Relaxed structures from a DFT study of Al on Si's site next to interstitial H in Si (Fd-3m)

They can include metastable forms and reference structures, such as a clean host or a free molecule. Learned potentials proposed many of the starting structures, and made any amorphous part.

A periodic cell (AlHSi255), relaxed in HSE06:
257
Lattice="-10.8781 10.8781 10.8781 10.8781 -10.8781 10.8781 10.8781 10.8781 -10.8781" pbc="T T T"
Si 9.525 9.533 -9.498
Si 10.885 8.158 -8.157
Si 8.185 10.919 -8.147
Si 9.526 6.802 -6.797
Si 6.893 9.595 -6.725
Si 5.429 5.43 -5.422
Si 8.184 8.16 -5.412
Si 5.455 10.905 -5.412
Si 4.082 4.065 -4.067
Si 9.515 4.08 -4.079
Si 14.957 4.091 -4.09
Si 6.796 6.8 -4.078
Si 12.238 6.8 -4.078
Si 4.08 9.518 -4.082
Si 9.539 9.516 -4.061
Si 6.798 12.263 -4.054
Si 4.079 14.956 -4.081
Si 5.436 2.709 -2.709
Si 10.876 2.72 -2.721
Si 16.315 2.738 -2.735
Si 2.717 5.437 -2.718
Si 8.156 5.441 -2.72
Si 13.597 5.44 -2.721
Si 5.437 8.16 -2.719
Si 10.891 8.159 -2.706
Si 2.722 10.878 -2.72
Si 8.16 10.879 -2.718
Si 5.438 13.614 -2.703
Si 2.721 16.317 -2.722
Si 4.077 1.353 -1.353
Si 9.516 1.36 -1.361
Si 14.953 1.389 -1.384
Si 1.359 4.078 -1.357
Si 6.798 4.078 -1.36
Si 12.234 4.084 -1.362
Si 4.079 6.797 -1.361
Si 9.517 6.8 -1.36
Si 1.361 9.516 -1.36
Si 6.799 9.52 -1.361
Si 4.079 12.24 -1.359
Si 1.363 14.956 -1.365
Si 0 0.003 0
Si 5.439 -0.003 0.003
Si 10.876 0.001 -0.003
Si 16.305 0.041 -0.027
Si 2.719 2.719 0.002
Si 8.157 2.72 -0.001
Si 13.591 2.726 -0.002
Si -0.002 5.44 0.001
Si 5.439 5.439 -0.001
Si 10.875 5.442 0
Si 2.721 8.157 -0.001
Si 8.157 8.16 -0.001
Si 0.004 10.872 0
Si 5.439 10.879 -0.001
Si 2.72 13.597 0.001
Si 0.006 16.314 -0.002
Si -1.311 14.906 1.35
Si 4.079 -1.361 1.36
Si 9.518 -1.358 1.359
Si 1.36 1.362 1.362
Si 6.798 1.36 1.359
Si 12.212 1.385 1.36
Si 17.675 1.366 1.361
Si -1.359 4.082 1.361
Si 4.08 4.08 1.359
Si 9.508 4.089 1.359
Si 14.955 4.081 1.359
Si 1.36 6.799 1.359
Si 6.797 6.8 1.358
Si 12.237 6.799 1.361
Si -1.36 9.516 1.36
Si 4.085 9.513 1.358
Si 9.517 9.518 1.36
Si 1.377 12.219 1.358
Si 6.798 12.238 1.359
Si 4.08 14.957 1.36
Si 1.363 17.676 1.359
Si 10.877 -2.718 2.72
Si 2.719 0 2.718
Si 8.158 0.001 2.719
Si 13.57 0.027 2.703
Si 0.015 2.738 2.72
Si 5.438 2.719 2.718
Si 10.861 2.736 2.72
Si 16.315 2.723 2.721
Si -2.721 5.439 2.721
Si 2.726 5.445 2.718
Si 8.152 5.445 2.719
Si 13.596 5.439 2.72
Si 0 8.157 2.72
Si 5.441 8.158 2.719
Si 10.877 8.159 2.719
Si -2.72 10.875 2.72
Si 2.73 10.867 2.721
Si 8.155 10.875 2.719
Si 0.028 13.566 2.724
Si 5.439 13.597 2.719
Si -2.645 16.241 2.729
Si 2.721 16.316 2.72
Al 16.104 -2.469 2.932
Si 4.079 -4.076 4.076
Si 9.518 -4.081 4.079
Si 1.362 -1.356 4.082
Si 6.8 -1.365 4.073
Si 12.239 -1.36 4.078
Si -1.336 1.388 4.083
Si 4.079 1.359 4.077
Si 9.516 1.362 4.079
Si 14.96 1.354 4.075
Si -4.08 4.081 4.081
Si 1.37 4.091 4.079
Si 6.798 4.079 4.078
Si 12.238 4.078 4.079
Si -1.361 6.799 4.079
Si 4.082 6.803 4.079
Si 9.518 6.799 4.078
Si 14.953 6.798 4.083
Si 1.359 9.517 4.079
Si 6.798 9.517 4.079
Si 12.236 9.518 4.08
Si -1.362 12.234 4.081
Si 4.081 12.237 4.078
Si 9.51 12.231 4.08
Si 1.363 14.955 4.079
Si 14.873 -4.125 4.163
Si 5.439 -5.433 5.432
Si 10.875 -5.441 5.441
Si 2.719 -2.72 5.44
Si 8.158 -2.721 5.437
Si 0.002 0.003 5.441
Si 5.437 -0.011 5.428
Si 10.878 0 5.436
Si -2.719 2.726 5.445
Si 2.719 2.719 5.436
Si 8.156 2.719 5.437
Si 13.6 2.715 5.435
Si -5.44 5.439 5.44
Si 0 5.441 5.439
Si 5.438 5.438 5.437
Si 10.88 5.439 5.437
Si -2.726 8.157 5.434
Si 2.718 8.158 5.439
Si 8.159 8.159 5.438
Si -5.441 10.877 5.44
Si -0.002 10.876 5.439
Si 5.439 10.878 5.438
Si 10.876 10.877 5.44
Si -2.723 13.597 5.44
Si 2.722 13.597 5.438
Si 8.156 13.597 5.439
Si 0.002 16.314 5.44
Si 13.551 -2.728 5.485
Si 9.515 -6.8 6.799
Si 6.798 -4.079 6.798
Si 12.202 -4.081 6.834
Si 4.079 -1.361 6.799
Si 9.518 -1.362 6.797
Si 6.8 1.341 6.781
Si 1.362 1.361 6.801
Si 12.24 1.357 6.796
Si -1.359 4.084 6.802
Si 4.079 4.076 6.794
Si 9.522 4.077 6.795
Si -4.081 6.799 6.799
Si 1.358 6.8 6.797
Si 6.799 6.798 6.795
Si 12.237 6.798 6.799
Si -6.801 9.518 6.8
Si -1.37 9.518 6.79
Si 4.075 9.522 6.796
Si 9.516 9.518 6.799
Si -4.082 12.237 6.801
Si 1.357 12.239 6.796
Si 6.796 12.24 6.798
Si 5.433 2.688 8.13
Si -0.015 8.159 8.145
Si 10.877 -8.158 8.159
Si 8.156 -5.438 8.159
Si 5.438 -2.721 8.158
Si 10.854 -2.719 8.181
Si 2.719 -0.002 8.16
Si 8.158 -0.007 8.154
Si 0 2.72 8.16
Si 10.88 2.717 8.156
Si -2.72 5.442 8.161
Si 2.718 5.436 8.155
Si 8.159 5.436 8.151
Si -5.44 8.159 8.159
Si 5.437 8.158 8.15
Si 10.879 8.159 8.157
Si -8.161 10.878 8.16
Si -2.722 10.878 8.157
Si 2.716 10.881 8.156
Si 8.157 10.881 8.158
Si 9.516 -9.516 9.52
Si 6.797 -6.796 9.517
Si 4.079 -4.079 9.519
Si 9.502 -4.08 9.533
Si 1.367 -1.36 9.528
Si 6.797 -1.362 9.518
Si 9.524 1.349 9.512
Si -1.359 1.36 9.52
Si 4.077 1.356 9.519
Si 6.808 4.028 9.469
Si -4.079 4.089 9.528
Si 1.359 4.08 9.52
Si -6.799 6.799 9.517
Si -1.361 6.8 9.519
Si 4.077 6.802 9.51
Si 9.52 6.798 9.516
Si -9.52 9.518 9.52
Si -4.08 9.518 9.519
Si 1.341 9.516 9.496
Si 6.778 9.533 9.51
Si 5.428 5.363 10.803
Si 8.157 -8.155 10.879
Si 5.437 -5.439 10.879
Si 2.723 -2.721 10.883
Si 8.147 -2.72 10.888
Si 0 -0.001 10.879
Si 5.438 -0.003 10.877
Si -2.72 2.72 10.879
Si 2.717 2.719 10.88
Si 8.164 2.703 10.871
Si -5.44 5.445 10.883
Si -0.001 5.44 10.88
Si -8.158 8.159 10.876
Si -2.72 8.16 10.879
Si 2.691 8.16 10.852
Si 8.174 8.201 10.862
Si 6.978 6.581 12.058
Si 4.005 9.595 12.143
Si 6.791 -4.08 12.245
Si 4.079 -1.36 12.241
Si 1.357 1.358 12.24
Si 6.8 1.354 12.236
Si -1.361 4.078 12.238
Si 4.077 4.075 12.246
Si -4.079 6.801 12.239
Si 1.358 6.8 12.239
H 5.965 7.062 13.072
Si 5.433 -2.72 13.602
Si 2.718 -0.001 13.599
Si -0.012 2.709 13.599
Si 5.44 2.712 13.596
Si -2.719 5.439 13.597
Si 2.702 5.43 13.607
Si -5.439 8.158 13.594
Si 6.794 -1.36 14.956
Si 4.076 1.358 14.959
Si -4.08 4.08 14.956
Si 1.346 4.065 14.954
Si 6.79 4.075 14.959
Si 2.717 -2.719 16.319
Si 2.718 2.72 16.318
Si 1.358 1.359 17.678

A periodic cell (AlHSi255), relaxed in DD-r2SCAN (8.5% exact exchange):
257
Lattice="-10.8755 10.8755 10.8755 10.8755 -10.8755 10.8755 10.8755 10.8755 -10.8755" pbc="T T T"
Si 9.523 9.531 -9.496
Si 10.883 8.156 -8.155
Si 8.182 10.916 -8.145
Si 9.524 6.801 -6.795
Si 6.888 9.592 -6.725
Si 5.428 5.429 -5.42
Si 10.878 5.435 -5.437
Si 8.181 8.159 -5.411
Si 5.453 10.903 -5.411
Si 4.081 4.064 -4.065
Si 9.513 4.08 -4.078
Si 14.953 4.089 -4.088
Si 6.795 6.799 -4.077
Si 12.236 6.798 -4.077
Si 4.079 9.517 -4.08
Si 9.537 9.514 -4.06
Si 6.796 12.26 -4.053
Si 4.078 14.953 -4.079
Si 5.435 2.709 -2.708
Si 10.874 2.72 -2.72
Si 16.312 2.737 -2.733
Si 2.716 5.436 -2.717
Si 8.154 5.439 -2.718
Si 13.594 5.439 -2.72
Si 5.436 8.158 -2.718
Si 10.888 8.157 -2.705
Si 2.721 10.875 -2.719
Si 8.159 10.877 -2.717
Si 5.437 13.611 -2.702
Si 2.721 16.313 -2.721
Si 4.077 1.353 -1.352
Si 9.514 1.36 -1.361
Si 14.95 1.387 -1.383
Si 1.358 4.077 -1.357
Si 6.796 4.077 -1.359
Si 12.231 4.083 -1.361
Si 4.078 6.796 -1.36
Si 9.515 6.799 -1.359
Si 1.361 9.513 -1.36
Si 6.797 9.518 -1.36
Si 4.078 12.237 -1.358
Si 1.363 14.952 -1.364
Si 0 0.003 0.001
Si 5.438 -0.003 0.003
Si 10.873 0.001 -0.002
Si 16.301 0.04 -0.026
Si 2.718 2.718 0.002
Si 8.155 2.72 0
Si 13.588 2.725 -0.001
Si -0.001 5.439 0.002
Si 5.438 5.438 -0.001
Si 10.872 5.441 0
Si 2.72 8.155 0
Si 8.155 8.158 0
Si 0.004 10.869 0.001
Si 5.438 10.876 0
Si 2.72 13.594 0.002
Si 0.007 16.31 -0.001
Si -1.312 14.903 1.35
Si 4.078 -1.361 1.36
Si 9.516 -1.358 1.359
Si 1.36 1.362 1.362
Si 6.797 1.359 1.359
Si 12.21 1.384 1.36
Si 17.671 1.366 1.361
Si -1.359 4.081 1.361
Si 4.079 4.079 1.359
Si 9.506 4.088 1.359
Si 14.951 4.08 1.359
Si 1.36 6.798 1.36
Si 6.795 6.799 1.358
Si 12.234 6.798 1.361
Si -1.36 9.514 1.361
Si 4.084 9.511 1.358
Si 9.515 9.516 1.36
Si 1.376 12.217 1.358
Si 6.797 12.235 1.36
Si 4.079 14.954 1.36
Si 1.363 17.672 1.359
Si 10.874 -2.717 2.72
Si 2.719 0 2.718
Si 8.156 0.001 2.718
Si 13.567 0.027 2.703
Si 0.014 2.737 2.72
Si 5.437 2.719 2.718
Si 10.859 2.735 2.719
Si 16.311 2.722 2.721
Si -2.72 5.438 2.72
Si 2.725 5.444 2.718
Si 8.151 5.443 2.719
Si 13.593 5.438 2.719
Si 0 8.155 2.719
Si 5.44 8.156 2.719
Si 10.875 8.157 2.719
Si -2.719 10.873 2.72
Si 2.729 10.865 2.72
Si 8.153 10.872 2.719
Si 0.028 13.563 2.724
Si 5.438 13.594 2.719
Si -2.645 16.238 2.729
Si 2.72 16.312 2.72
Al 16.102 -2.474 2.93
Si 4.078 -4.074 4.076
Si 9.516 -4.08 4.078
Si 1.362 -1.356 4.082
Si 6.798 -1.364 4.073
Si 12.236 -1.359 4.078
Si -1.337 1.387 4.082
Si 4.078 1.359 4.076
Si 9.514 1.361 4.078
Si 14.957 1.354 4.075
Si -4.078 4.08 4.08
Si 1.369 4.089 4.078
Si 6.796 4.079 4.077
Si 12.235 4.078 4.078
Si -1.361 6.797 4.078
Si 4.081 6.801 4.078
Si 9.516 6.797 4.078
Si 14.95 6.797 4.082
Si 1.359 9.515 4.078
Si 6.796 9.515 4.078
Si -1.361 12.232 4.08
Si 4.08 12.234 4.078
Si 9.508 12.228 4.08
Si 1.363 14.951 4.079
Si 14.87 -4.124 4.162
Si 5.438 -5.431 5.431
Si 10.873 -5.44 5.44
Si 2.719 -2.719 5.439
Si 8.157 -2.72 5.436
Si 0.002 0.004 5.441
Si 5.436 -0.011 5.427
Si 10.875 0 5.435
Si -2.718 2.725 5.444
Si 2.719 2.719 5.435
Si 8.154 2.718 5.436
Si 13.597 2.715 5.435
Si -5.439 5.438 5.439
Si 0.001 5.439 5.438
Si 5.437 5.437 5.436
Si 10.877 5.438 5.436
Si -2.725 8.156 5.433
Si 2.718 8.157 5.438
Si 8.157 8.157 5.437
Si -5.439 10.875 5.439
Si -0.002 10.874 5.438
Si 5.438 10.876 5.438
Si -2.722 13.594 5.439
Si 2.721 13.594 5.438
Si 8.154 13.594 5.438
Si 13.548 -2.726 5.483
Si 9.513 -6.798 6.798
Si 6.797 -4.077 6.796
Si 12.2 -4.079 6.832
Si 4.078 -1.36 6.798
Si 9.516 -1.362 6.796
Si 6.798 1.341 6.78
Si 1.362 1.361 6.799
Si 12.237 1.357 6.795
Si -1.358 4.083 6.801
Si 4.078 4.076 6.793
Si 9.52 4.077 6.793
Si -4.08 6.798 6.798
Si 1.358 6.798 6.796
Si 6.797 6.796 6.793
Si 12.235 6.796 6.797
Si -6.799 9.516 6.799
Si -1.369 9.516 6.789
Si 4.075 9.52 6.795
Si 9.514 9.516 6.798
Si -4.081 12.234 6.799
Si 1.357 12.237 6.795
Si 6.794 12.238 6.797
Si 5.432 2.688 8.128
Si 8.158 5.435 8.149
Si -0.014 8.157 8.144
Si 5.436 8.156 8.149
Si 10.874 -8.156 8.158
Si 8.155 -5.436 8.158
Si 5.437 -2.72 8.156
Si 10.853 -2.719 8.179
Si 2.718 -0.002 8.158
Si 8.156 -0.006 8.153
Si 0 2.72 8.158
Si 10.878 2.716 8.154
Si -2.72 5.441 8.16
Si 2.717 5.435 8.154
Si -5.438 8.157 8.157
Si 10.877 8.158 8.154
Si -8.158 10.875 8.158
Si -2.721 10.875 8.156
Si 2.716 10.879 8.154
Si 8.156 10.879 8.156
Si 9.514 -9.514 9.518
Si 6.796 -6.794 9.515
Si 4.078 -4.078 9.517
Si 9.501 -4.078 9.531
Si 1.367 -1.36 9.525
Si 6.796 -1.362 9.516
Si 9.522 1.348 9.51
Si -1.359 1.36 9.518
Si 4.076 1.356 9.517
Si 6.807 4.028 9.468
Si -4.078 4.088 9.526
Si 1.359 4.08 9.518
Si -6.797 6.797 9.516
Si -1.36 6.799 9.517
Si 4.076 6.801 9.508
Si 9.519 6.796 9.513
Si -9.517 9.516 9.518
Si -4.079 9.516 9.517
Si 1.341 9.514 9.495
Si 6.777 9.531 9.509
Si 5.427 5.363 10.802
Si 8.155 -8.153 10.877
Si 5.436 -5.437 10.876
Si 2.723 -2.72 10.881
Si 8.146 -2.719 10.886
Si 0 0 10.877
Si 5.436 -0.003 10.875
Si -2.719 2.72 10.877
Si 2.717 2.719 10.878
Si 8.163 2.702 10.869
Si -5.438 5.443 10.881
Si -0.001 5.439 10.877
Si -8.156 8.157 10.874
Si -2.719 8.158 10.876
Si 2.692 8.159 10.851
Si 8.173 8.197 10.859
Si 6.979 6.579 12.053
Si 4.005 9.592 12.143
Si 6.79 -4.079 12.242
Si 4.079 -1.36 12.239
Si 1.357 1.358 12.238
Si 6.798 1.354 12.233
Si -1.36 4.077 12.236
Si 4.076 4.075 12.244
Si -4.078 6.799 12.237
Si 1.358 6.799 12.237
H 5.972 7.074 13.061
Si 5.432 -2.719 13.599
Si 2.717 0 13.596
Si -0.011 2.709 13.597
Si 5.439 2.711 13.593
Si -2.718 5.438 13.594
Si 2.701 5.429 13.604
Si -5.438 8.156 13.592
Si 1.358 -1.359 14.955
Si 6.793 -1.36 14.953
Si 4.075 1.358 14.956
Si -4.079 4.079 14.953
Si 1.346 4.064 14.951
Si 6.788 4.075 14.955
Si 2.717 -2.718 16.315
Si -0.002 0 16.315
Si 2.717 2.719 16.315
Si 1.358 1.359 17.674

A periodic cell (AlHSi255), relaxed in r2SCAN:
257
Lattice="-10.8885 10.8885 10.8885 10.8885 -10.8885 10.8885 10.8885 10.8885 -10.8885" pbc="T T T"
Si 9.534 9.542 -9.508
Si 10.896 8.166 -8.165
Si 8.192 10.928 -8.155
Si 9.535 6.809 -6.803
Si 6.896 9.603 -6.733
Si 5.435 5.436 -5.427
Si 10.891 5.442 -5.443
Si 8.191 8.168 -5.418
Si 5.459 10.916 -5.417
Si 4.086 4.069 -4.07
Si 9.525 4.085 -4.083
Si 14.971 4.094 -4.093
Si 6.803 6.807 -4.082
Si 12.25 6.806 -4.082
Si 4.084 9.528 -4.085
Si 9.548 9.525 -4.065
Si 6.804 12.274 -4.058
Si 4.083 14.971 -4.084
Si 5.442 2.712 -2.711
Si 10.887 2.723 -2.723
Si 16.331 2.74 -2.737
Si 2.72 5.442 -2.72
Si 8.164 5.446 -2.722
Si 13.61 5.446 -2.723
Si 5.443 8.168 -2.721
Si 10.901 8.167 -2.708
Si 2.724 10.889 -2.722
Si 8.168 10.89 -2.721
Si 5.443 13.627 -2.706
Si 2.724 16.333 -2.724
Si 4.081 1.355 -1.354
Si 9.525 1.361 -1.362
Si 14.968 1.389 -1.384
Si 1.36 4.082 -1.358
Si 6.804 4.082 -1.361
Si 12.246 4.088 -1.362
Si 4.083 6.804 -1.362
Si 9.526 6.807 -1.36
Si 1.362 9.525 -1.361
Si 6.805 9.529 -1.361
Si 4.083 12.252 -1.359
Si 1.365 14.97 -1.366
Si 0 0.003 0.001
Si 5.444 -0.003 0.003
Si 10.887 0.001 -0.002
Si 16.32 0.04 -0.026
Si 2.721 2.722 0.002
Si 8.165 2.723 0
Si 13.604 2.728 -0.001
Si -0.001 5.446 0.002
Si 5.444 5.444 -0.001
Si 10.885 5.447 0
Si 2.723 8.165 0
Si 8.165 8.168 0
Si 0.004 10.882 0
Si 5.445 10.889 0
Si 2.723 13.61 0.002
Si 0.007 16.33 -0.001
Si 4.083 -1.362 1.362
Si 9.527 -1.359 1.361
Si 1.361 1.364 1.364
Si 6.805 1.361 1.361
Si 12.224 1.386 1.362
Si 17.692 1.367 1.362
Si -1.361 4.086 1.362
Si 4.084 4.084 1.361
Si 9.517 4.093 1.36
Si 14.969 4.085 1.361
Si 1.362 6.806 1.361
Si 6.803 6.807 1.36
Si 12.249 6.806 1.362
Si -1.361 9.525 1.362
Si 4.089 9.522 1.36
Si 9.526 9.527 1.361
Si 1.378 12.231 1.36
Si 6.805 12.25 1.361
Si -1.313 14.921 1.351
Si 4.084 14.972 1.362
Si 1.365 17.693 1.361
Si 10.887 -2.72 2.723
Si 2.722 0 2.721
Si 8.166 0.001 2.722
Si 13.583 0.027 2.707
Si 0.014 2.74 2.723
Si 5.444 2.722 2.721
Si 10.871 2.739 2.723
Si 16.331 2.726 2.724
Si -2.723 5.445 2.723
Si 8.16 5.45 2.722
Si 13.609 5.445 2.723
Si 2.728 5.451 2.721
Si 0 8.165 2.723
Si 5.446 8.166 2.722
Si 10.888 8.167 2.722
Si -2.722 10.886 2.723
Si 2.732 10.878 2.724
Si 8.163 10.885 2.722
Si 0.028 13.579 2.727
Si 5.445 13.611 2.722
Si -2.648 16.258 2.732
Si 2.723 16.332 2.723
Al 16.121 -2.477 2.934
Si 4.083 -4.079 4.08
Si 9.528 -4.085 4.083
Si 1.363 -1.358 4.086
Si 6.806 -1.366 4.077
Si 12.251 -1.36 4.082
Si -1.338 1.389 4.087
Si 4.083 1.36 4.081
Si 9.525 1.363 4.083
Si 14.974 1.356 4.08
Si -4.083 4.085 4.085
Si 1.371 4.094 4.083
Si 6.804 4.084 4.082
Si 12.25 4.083 4.083
Si -1.362 6.806 4.083
Si 4.086 6.809 4.083
Si 9.527 6.805 4.083
Si 14.968 6.805 4.087
Si 1.36 9.527 4.083
Si 6.804 9.526 4.083
Si -1.363 12.246 4.085
Si 4.085 12.249 4.083
Si 9.52 12.243 4.085
Si 1.365 14.969 4.083
Si 14.888 -4.129 4.167
Si 5.445 -5.438 5.438
Si 10.886 -5.446 5.446
Si 2.722 -2.722 5.445
Si 8.166 -2.724 5.443
Si 0.002 0.004 5.447
Si 5.442 -0.011 5.434
Si 10.888 0 5.442
Si -2.721 2.728 5.45
Si 2.722 2.722 5.442
Si 8.164 2.722 5.443
Si 13.613 2.719 5.441
Si -5.445 5.445 5.445
Si 0.001 5.446 5.444
Si 5.443 5.443 5.443
Si 10.89 5.444 5.442
Si -2.728 8.166 5.44
Si 2.721 8.166 5.444
Si 8.167 8.167 5.443
Si -5.446 10.888 5.445
Si -0.002 10.887 5.444
Si 5.445 10.889 5.444
Si -2.725 13.61 5.446
Si 2.724 13.61 5.444
Si 8.164 13.61 5.445
Si 13.565 -2.729 5.49
Si 9.524 -6.806 6.806
Si 6.805 -4.082 6.804
Si 12.215 -4.084 6.84
Si 4.083 -1.362 6.806
Si 9.527 -1.364 6.804
Si 6.806 1.343 6.788
Si 1.363 1.363 6.807
Si 12.252 1.359 6.803
Si -1.36 4.088 6.809
Si 4.083 4.081 6.801
Si 9.532 4.081 6.801
Si -4.085 6.806 6.806
Si 1.359 6.806 6.804
Si 6.805 6.805 6.801
Si 12.249 6.804 6.805
Si -6.807 9.527 6.807
Si -1.371 9.527 6.797
Si 4.08 9.531 6.803
Si 9.525 9.528 6.806
Si -4.086 12.248 6.808
Si 1.359 12.251 6.803
Si 6.802 12.252 6.805
Si 5.439 2.691 8.138
Si 10.887 -8.166 8.167
Si 8.164 -5.443 8.167
Si 5.443 -2.723 8.166
Si 10.866 -2.722 8.189
Si 2.721 -0.002 8.168
Si 8.166 -0.006 8.162
Si 0 2.723 8.168
Si 10.89 2.719 8.164
Si -2.723 5.447 8.169
Si 2.721 5.442 8.164
Si 8.167 5.442 8.159
Si -5.445 8.167 8.167
Si -0.014 8.167 8.153
Si 5.442 8.166 8.159
Si 10.89 8.167 8.164
Si -8.168 10.888 8.168
Si -2.724 10.888 8.166
Si 2.719 10.892 8.164
Si 8.165 10.892 8.166
Si 9.525 -9.525 9.53
Si 6.804 -6.802 9.526
Si 4.083 -4.083 9.528
Si 9.512 -4.083 9.542
Si 1.369 -1.362 9.537
Si 6.804 -1.363 9.528
Si 9.533 1.35 9.521
Si -1.36 1.361 9.529
Si 4.081 1.358 9.529
Si 6.815 4.033 9.479
Si -4.083 4.093 9.537
Si 1.36 4.084 9.53
Si -6.805 6.805 9.527
Si -1.362 6.807 9.528
Si 4.081 6.809 9.519
Si 9.53 6.804 9.524
Si -9.529 9.528 9.529
Si -4.084 9.527 9.528
Si 1.343 9.525 9.507
Si 6.785 9.542 9.52
Si 5.434 5.369 10.814
Si 8.165 -8.163 10.89
Si 5.443 -5.444 10.889
Si 2.726 -2.723 10.894
Si 8.156 -2.722 10.899
Si 0 0 10.89
Si 5.443 -0.003 10.888
Si -2.722 2.723 10.89
Si 2.72 2.722 10.891
Si 8.173 2.706 10.882
Si -5.445 5.45 10.894
Si -0.001 5.446 10.89
Si -8.166 8.167 10.887
Si -2.722 8.168 10.889
Si 2.695 8.168 10.864
Si 8.182 8.206 10.872
Si 6.987 6.586 12.067
Si 6.807 1.355 12.248
Si 4.01 9.603 12.158
Si 6.798 -4.084 12.257
Si 4.084 -1.362 12.253
Si 1.358 1.36 12.252
Si -1.362 4.082 12.25
Si 4.081 4.08 12.258
Si -4.082 6.807 12.251
Si 1.36 6.807 12.251
H 5.975 7.079 13.078
Si 5.439 -2.723 13.616
Si 2.721 0 13.612
Si -0.011 2.712 13.613
Si 5.445 2.715 13.609
Si -2.722 5.444 13.61
Si 2.705 5.436 13.62
Si -5.445 8.166 13.608
Si 1.359 -1.361 14.973
Si 6.801 -1.362 14.971
Si 4.08 1.36 14.974
Si -4.083 4.084 14.971
Si 1.348 4.069 14.968
Si 6.796 4.079 14.973
Si 2.72 -2.721 16.334
Si -0.002 0 16.334
Si 2.72 2.722 16.334
Si 1.36 1.361 17.695
